Relaxed crystal structures

PbCu2PtO4 (I4mm), relaxed in r2SCAN+U:
{"group": "I4mm", "cell": {"a": 5.538, "c": 9.232}, "sites": [["Pt", "2a", 0, 0, 0], ["Pb", "2a", 0, 0, 0.6276], ["Cu", "4b", 0, 0.5, -0.0518], ["O", "8c", 0.2552, 0.2552, -0.0223]]}

Cu2ZnO3 (F222), relaxed in r2SCAN+U:
{"group": "F222", "cell": {"a": 4.062, "b": 4.318, "c": 15.246}, "sites": [["Cu", "8g", 0, 0, 0.3336], ["Zn", "4a", 0, 0, 0], ["O", "4d", 0.25, 0.25, 0.75], ["O", "8h", 0.25, 0.25, 0.5825]]}

Cu3ZnBeO5 (P42mc), relaxed in r2SCAN+U:
{"group": "P4_2mc", "cell": {"a": 2.89, "c": 24.219}, "sites": [["Be", "2c", 0, 0.5, 0.0357], ["Cu", "2c", 0, 0.5, 0.6252], ["Cu", "2c", 0, 0.5, 0.2324], ["Zn", "2c", 0, 0.5, 0.8392], ["Cu", "2c", 0, 0.5, 0.4461], ["O", "2a", 0, 0, 0.0002], ["O", "2b", 0.5, 0.5, 0.0712], ["O", "2b", 0.5, 0.5, 0.1789], ["O", "2b", 0.5, 0.5, 0.286], ["O", "2a", 0, 0, 0.3924]]}

CuZnO2 (Pna21), relaxed in r2SCAN+U:
{"group": "Pna2_1", "cell": {"a": 5.193, "b": 6.991, "c": 5.012}, "sites": [["Cu", "4a", 0.0526, 0.1271, 0], ["Zn", "4a", 0.0913, 0.622, 0.0143], ["O", "4a", 0.0388, 0.1283, 0.4091], ["O", "4a", 0.0595, 0.6213, 0.4104]]}

Cu3ZnBeO5 (P42mc), relaxed in HSE06:
{"group": "P4_2mc", "cell": {"a": 2.9, "c": 24.155}, "sites": [["Be", "2c", 0, 0.5, 0.0357], ["Cu", "2c", 0, 0.5, 0.6251], ["Cu", "2c", 0, 0.5, 0.2323], ["Zn", "2c", 0, 0.5, 0.8392], ["Cu", "2c", 0, 0.5, 0.4462], ["O", "2a", 0, 0, 0], ["O", "2b", 0.5, 0.5, 0.0714], ["O", "2b", 0.5, 0.5, 0.1788], ["O", "2b", 0.5, 0.5, 0.2857], ["O", "2a", 0, 0, 0.3927]]}

Cu3ZnBeO5 (Pmna), relaxed in r2SCAN+U:
{"group": "Pmna", "cell": {"a": 23.607, "b": 4.146, "c": 4.146}, "sites": [["Cu", "2b", 0.5, 0, 0], ["Cu", "2d", 0, 0.5, 0], ["Cu", "4e", 0.3041, 0, 0], ["Cu", "4f", 0.1953, 0.5, 0], ["Be", "4e", 0.0978, 0, 0], ["Zn", "4f", 0.402, 0.5, 0], ["O", "8i", 0.0546, 0.2211, 0.221], ["O", "8i", 0.1412, 0.2203, 0.779], ["O", "4g", 0.25, 0.7472, 0.25]]}

Cu3ZnBeO5 (Cm), relaxed in r2SCAN+U:
{"group": "Cm", "cell": {"a": 24.352, "b": 2.881, "c": 2.845, "beta": 91.98}, "sites": [["Cu", "2a", 0, 0, 0], ["Cu", "2a", 0.1796, 0, 0.0522], ["Cu", "2a", 0.3928, 0, 0.4695], ["Zn", "2a", 0.7863, 0, 0.7607], ["Be", "2a", 0.5897, 0, 0.526], ["O", "2a", 0.1254, 0, 0.5366], ["O", "2a", 0.2343, 0, 0.5654], ["O", "2a", 0.3383, 0, 0.9565], ["O", "2a", 0.4466, 0, 0.9851], ["O", "2a", 0.5539, 0, 0.0154]]}
